Relaxed surfaces of Ir2Co (P-3m1)

Miller indices refer to the conventional cell with roughly a = 2.7 Å, c = 12.8 Å. A slab's termination, or an adsorbate's site, needn't be the most stable one. Unless it was free, the lattice is the bulk crystal's, which may come from another functional.

A (0001) slab (4 Co and 8 Ir atoms, net moment 0.5 μB), relaxed in r2SCAN with the first 6 atoms held:
12
Lattice="2.679 0 0 -1.3395 2.3201 0 0 0 37.6948" pbc="T T F"
Ir 0 0 5.963
Ir 0 1.547 8.172
Co 1.339 0.773 10.231
Ir 0 0 12.317
Co 0 1.547 14.402
Ir 1.339 0.773 16.471
Ir 0 0 18.729
Ir 0 1.547 20.985
Co 1.339 0.773 23.059
Ir 0 0 25.141
Co 0 1.547 27.258
Ir 1.339 0.773 29.279

A (0001) slab with H2O added as an adsorbate (28 Co, 2 H, 56 Ir and 1 O atoms, net moment 3.1 μB), relaxed in r2SCAN with the first 42 atoms held:
87
Lattice="-1.3395 6.9602 0 -6.6975 2.3201 0 0 0 37.6948" pbc="T T F"
Ir -1.339 0.773 5.926
Ir -5.358 3.093 5.926
Ir -2.679 3.093 5.926
Ir -6.697 5.413 5.926
Ir -4.018 5.413 5.926
Ir -1.339 5.413 5.926
Ir -5.358 7.734 5.926
Co -2.679 1.547 7.947
Co -6.697 3.867 7.947
Co -4.018 3.867 7.947
Co -1.339 3.867 7.947
Co -5.358 6.187 7.947
Co -2.679 6.187 7.947
Co -6.697 8.507 7.947
Ir 0 0 10.065
Ir -4.018 2.32 10.065
Ir -1.339 2.32 10.065
Ir -5.358 4.64 10.065
Ir -2.679 4.64 10.065
Ir -6.697 6.96 10.065
Ir -4.018 6.96 10.065
Co -1.339 0.773 12.15
Co -5.358 3.093 12.15
Co -2.679 3.093 12.15
Co -6.697 5.413 12.15
Co -4.018 5.413 12.15
Co -1.339 5.413 12.15
Co -5.358 7.734 12.15
Ir -2.679 1.547 14.219
Ir -6.697 3.867 14.219
Ir -4.018 3.867 14.219
Ir -1.339 3.867 14.219
Ir -5.358 6.187 14.219
Ir -2.679 6.187 14.219
Ir -6.697 8.507 14.219
Ir 0 0 16.471
Ir -4.018 2.32 16.471
Ir -1.339 2.32 16.471
Ir -5.358 4.64 16.471
Ir -2.679 4.64 16.471
Ir -6.697 6.96 16.471
Ir -4.018 6.96 16.471
Ir -1.339 0.773 18.726
Ir -5.358 3.093 18.726
Ir -2.679 3.093 18.725
Ir -6.697 5.413 18.726
Ir -4.018 5.413 18.726
Ir -1.339 5.413 18.726
Ir -5.358 7.734 18.725
Co -2.681 1.546 20.795
Co -6.695 3.87 20.797
Co -4.018 3.867 20.795
Co -1.339 3.866 20.795
Co -5.357 6.187 20.796
Co -2.683 6.186 20.797
Co -6.695 8.502 20.797
Ir 0 -0.001 22.886
Ir -4.019 2.32 22.883
Ir -1.338 2.319 22.882
Ir -5.359 4.638 22.884
Ir -2.679 4.64 22.882
Ir -6.698 6.961 22.883
Ir -4.017 6.96 22.882
Co -1.331 0.767 24.982
Co -5.367 3.087 24.982
Co -2.677 3.092 24.968
Co -6.694 5.416 24.968
Co -4.021 5.418 24.968
Co -1.339 5.419 24.981
Co -5.358 7.729 24.968
Ir -2.678 1.542 27.02
Ir -4.02 3.866 27.018
Ir -1.337 3.867 27.024
Ir -5.357 6.185 27.013
Ir -6.702 8.506 27.05
Ir -6.696 3.858 27.057
Ir -2.674 6.188 27.052
Ir -4.004 2.324 29.241
Ir -1.349 2.332 29.24
Ir -2.683 4.627 29.243
Ir -5.347 4.652 29.238
Ir -6.693 6.945 29.242
Ir -4.032 6.965 29.243
Ir -6.697 2.328 29.294
O -1.333 6.878 31.584
H -2.097 6.298 31.729
H -7.254 8.634 31.723

A (0001) slab with NH3 added as an adsorbate (28 Co, 3 H, 56 Ir and 1 N atoms, net moment 3.3 μB), relaxed in r2SCAN with the first 42 atoms held:
88
Lattice="-1.3395 6.9602 0 -6.6975 2.3201 0 0 0 37.6948" pbc="T T F"
Ir -1.339 0.773 5.926
Ir -5.358 3.093 5.926
Ir -2.679 3.093 5.926
Ir -6.697 5.413 5.926
Ir -4.018 5.413 5.926
Ir -1.339 5.413 5.926
Ir -5.358 7.734 5.926
Co -2.679 1.547 7.947
Co -6.697 3.867 7.947
Co -4.018 3.867 7.947
Co -1.339 3.867 7.947
Co -5.358 6.187 7.947
Co -2.679 6.187 7.947
Co -6.697 8.507 7.947
Ir 0 0 10.065
Ir -4.018 2.32 10.065
Ir -1.339 2.32 10.065
Ir -5.358 4.64 10.065
Ir -2.679 4.64 10.065
Ir -6.697 6.96 10.065
Ir -4.018 6.96 10.065
Co -1.339 0.773 12.15
Co -5.358 3.093 12.15
Co -2.679 3.093 12.15
Co -6.697 5.413 12.15
Co -4.018 5.413 12.15
Co -1.339 5.413 12.15
Co -5.358 7.734 12.15
Ir -2.679 1.547 14.219
Ir -6.697 3.867 14.219
Ir -4.018 3.867 14.219
Ir -1.339 3.867 14.219
Ir -5.358 6.187 14.219
Ir -2.679 6.187 14.219
Ir -6.697 8.507 14.219
Ir 0 0 16.471
Ir -4.018 2.32 16.471
Ir -1.339 2.32 16.471
Ir -5.358 4.64 16.471
Ir -2.679 4.64 16.471
Ir -6.697 6.96 16.471
Ir -4.018 6.96 16.471
Ir -1.339 0.773 18.725
Ir -5.358 3.094 18.726
Ir -2.679 3.093 18.725
Ir -6.698 5.414 18.725
Ir -4.018 5.413 18.726
Ir -1.34 5.413 18.726
Ir -5.358 7.734 18.726
Co -2.682 1.547 20.797
Co -6.696 3.864 20.797
Co -4.018 3.867 20.794
Co -1.338 3.87 20.797
Co -5.358 6.186 20.794
Co -2.679 6.187 20.794
Co -6.697 8.507 20.797
Ir -0.001 0.001 22.885
Ir -4.017 2.32 22.885
Ir -1.339 2.32 22.883
Ir -5.358 4.639 22.882
Ir -2.678 4.641 22.882
Ir -6.698 6.959 22.885
Ir -4.019 6.96 22.882
Co -1.343 0.787 24.983
Co -5.36 3.092 24.967
Co -2.665 3.089 24.983
Co -6.708 5.404 24.983
Co -4.018 5.413 24.967
Co -1.338 5.412 24.967
Co -5.358 7.736 24.967
Ir -4.016 3.863 27.02
Ir -5.362 6.187 27.02
Ir -2.677 6.191 27.02
Ir -6.697 8.507 27.017
Ir -2.674 1.555 27.062
Ir -6.707 3.867 27.062
Ir -1.335 3.858 27.062
Ir -4.037 2.327 29.242
Ir -5.341 4.645 29.24
Ir -2.692 4.653 29.24
Ir -4.023 6.943 29.24
Ir -1.336 6.941 29.242
Ir -6.683 6.973 29.242
Ir -1.339 2.32 29.347
N -1.339 2.32 31.481
H -2.155 1.814 31.813
H -0.494 1.867 31.813
H -1.37 3.279 31.813
